Relaxed structures from a DFT study of these cases:
- tetrakis(dimethylamido)hafnium adsorbed on a full inhibitor layer of ethanol (bound by EtOH → C2H5O* + ½ H2; 4.2 per nm²) on bare Pt(111)
- the reaction Hf(NMe2)4 → C8H23HfN4* + H* (by C-H scission; Hf(NMe2)4 = tetrakis(dimethylamido)hafnium) at a full inhibitor layer of ethanol (bound by EtOH → C2H5O* + ½ H2; 4.2 per nm²) on bare Pt(111)
- tetrakis(dimethylamido)hafnium adsorbed on a full inhibitor layer of ethanol (bound by EtOH → C2H5O* + ½ H2; 4.2 per nm²), less one molecule per cell, on bare Pt(111)
- the reaction Hf(NMe2)4 → C8H23HfN4* + H* (by C-H scission; Hf(NMe2)4 = tetrakis(dimethylamido)hafnium) at a full inhibitor layer of ethanol (bound by EtOH → C2H5O* + ½ H2; 4.2 per nm²), less one molecule per cell, on bare Pt(111)

They can include metastable forms and reference structures, such as a clean host or a free molecule. Learned potentials proposed many of the starting structures, and made any amorphous part.

A slab (C20H54HfN4O6Pt100), relaxed in r2SCAN+rVV10 with the first 50 atoms held:
185
Lattice="13.878 0 0 -6.939 12.0187 0 0 0 27.5" pbc="T T F"
Pt 0 1.602 6
Pt 2.776 1.602 6
Pt 5.551 1.602 6
Pt 8.327 1.602 6
Pt 11.102 1.602 6
Pt -1.388 4.006 6
Pt 1.388 4.006 6
Pt 4.163 4.006 6
Pt 6.939 4.006 6
Pt 9.715 4.006 6
Pt -2.776 6.41 6
Pt 0 6.41 6
Pt 2.776 6.41 6
Pt 5.551 6.41 6
Pt 8.327 6.41 6
Pt -4.163 8.814 6
Pt -1.388 8.814 6
Pt 1.388 8.814 6
Pt 4.163 8.814 6
Pt 6.939 8.814 6
Pt -5.551 11.217 6
Pt -2.776 11.217 6
Pt 0 11.217 6
Pt 2.776 11.217 6
Pt 5.551 11.217 6
Pt 1.388 0.801 8.266
Pt 4.163 0.801 8.266
Pt 6.939 0.801 8.266
Pt 9.715 0.801 8.266
Pt 12.49 0.801 8.266
Pt 0 3.205 8.266
Pt 2.776 3.205 8.266
Pt 5.551 3.205 8.266
Pt 8.327 3.205 8.266
Pt 11.102 3.205 8.266
Pt -1.388 5.609 8.266
Pt 1.388 5.609 8.266
Pt 4.163 5.609 8.266
Pt 6.939 5.609 8.266
Pt 9.715 5.609 8.266
Pt -2.776 8.012 8.266
Pt 0 8.012 8.266
Pt 2.776 8.012 8.266
Pt 5.551 8.012 8.266
Pt 8.327 8.012 8.266
Pt -4.163 10.416 8.266
Pt -1.388 10.416 8.266
Pt 1.388 10.416 8.266
Pt 4.163 10.416 8.266
Pt 6.939 10.416 8.266
Pt 0.001 0.023 10.538
Pt 5.554 0.018 10.541
Pt 8.334 0.004 10.503
Pt -1.355 2.398 10.531
Pt 1.388 2.408 10.53
Pt 4.172 2.392 10.539
Pt 6.919 2.393 10.539
Pt 9.72 2.425 10.52
Pt 0.005 4.823 10.495
Pt 2.787 4.832 10.535
Pt 5.569 4.796 10.487
Pt 8.349 4.792 10.538
Pt 11.098 4.792 10.518
Pt -4.162 7.216 10.495
Pt -1.38 7.235 10.529
Pt 1.406 7.218 10.543
Pt 4.163 7.2 10.519
Pt 6.954 7.23 10.524
Pt -2.758 9.614 10.529
Pt -0.014 9.607 10.527
Pt 2.785 9.61 10.523
Pt 8.302 9.623 10.527
Pt -4.165 12.014 10.498
Pt 4.167 12.011 10.502
Pt 5.553 9.59 10.573
Pt -2.78 6.399 12.747
Pt 5.598 6.373 12.735
Pt 2.767 1.617 12.785
Pt 8.338 1.642 12.763
Pt 11.117 1.622 12.752
Pt -1.366 4.028 12.769
Pt 1.417 4.025 12.778
Pt 4.171 4.013 12.776
Pt 6.959 4.014 12.791
Pt 0.002 6.402 12.778
Pt 8.353 6.402 12.78
Pt -4.175 8.819 12.763
Pt 1.358 8.797 12.804
Pt 4.212 8.81 12.828
Pt -5.542 11.229 12.791
Pt -2.805 11.226 12.772
Pt -0.028 11.242 12.776
Pt 5.573 11.239 12.791
Pt 2.83 11.264 12.816
Pt 0.007 1.64 13.01
Pt 5.548 1.625 13.01
Pt 9.746 4.005 13.04
Pt 2.799 6.438 12.959
Pt -1.43 8.798 13.007
Pt 6.967 8.822 13.026
H 1.433 10.419 13.639
H -0.8 11.717 14.703
H 12.293 0.408 15.013
H 6.669 6.758 15.024
C 2.969 6.965 14.951
C -1.628 8.801 15.047
C -0.07 1.604 15.081
C 5.633 1.581 15.066
C 9.974 4.035 15.127
O 3.822 8.102 15.051
C 7.104 8.658 15.084
H 0.257 9.443 15.098
H 10.914 4.593 15.22
H 1.965 7.314 15.211
H 8.175 8.489 15.243
H -2.5 9.42 15.248
H 0.659 0.817 15.312
H 6.538 2.146 15.317
H -2.666 6.948 15.288
H 4.746 7.798 15.262
H 3.504 1.685 15.432
H 10.984 2.394 15.448
O 5.843 0.206 15.51
H 8.288 0.841 15.46
O 12.521 1.213 15.519
H 1.289 3.207 15.484
H -0.413 3.693 15.496
H 8.752 5.765 15.466
H -0.915 6.807 15.53
H 9.988 0.126 15.628
O 10.098 2.759 15.647
H 4.376 3.213 15.598
H 7.879 4.226 15.61
H 4.419 5.483 15.553
O 6.383 7.524 15.559
H 5.559 10.057 15.629
H 7.197 10.733 15.576
C -1.783 7.45 15.7
O -0.511 9.509 15.696
C 4.435 2.14 15.781
C 0.282 2.894 15.769
C 8.828 4.732 15.813
H 2.731 5.011 15.783
C 3.431 5.845 15.846
C 6.611 9.856 15.848
H -3.424 11.499 15.777
C 8.93 0.079 15.889
H -4.373 10.074 16.208
C -3.818 10.933 16.622
N 1.524 11.209 16.67
H -1.933 7.585 16.778
H 3.47 10.378 16.781
H 4.537 1.955 16.857
H 0.245 2.747 16.855
H 9.004 4.726 16.895
H 3.476 6.194 16.886
H 2.13 9.223 16.917
H 6.721 9.676 16.924
H -4.56 11.564 17.14
C 2.467 10.225 17.188
Hf -0.771 11.03 17.415
N -2.767 10.497 17.522
H 7.863 1.714 17.574
H 0.042 8.05 17.704
H 6.54 2.816 17.989
H -3.822 8.739 18.059
C 7.078 1.907 18.306
H 2.481 10.281 18.277
N 6.178 0.781 18.445
C -3.34 9.617 18.522
C 0.155 8.363 18.743
N -0.097 9.782 18.897
H 1.176 8.101 19.064
H -4.123 10.129 19.104
H 4.59 1.984 19.172
H -2.575 9.267 19.215
H 7.569 2.148 19.261
C 5.162 1.081 19.437
H -0.532 7.756 19.354
H 4.457 0.253 19.536
C 0.185 10.177 20.263
H 5.61 1.27 20.425
H 0.019 11.245 20.399
H 1.229 9.955 20.539
H -0.45 9.633 20.98
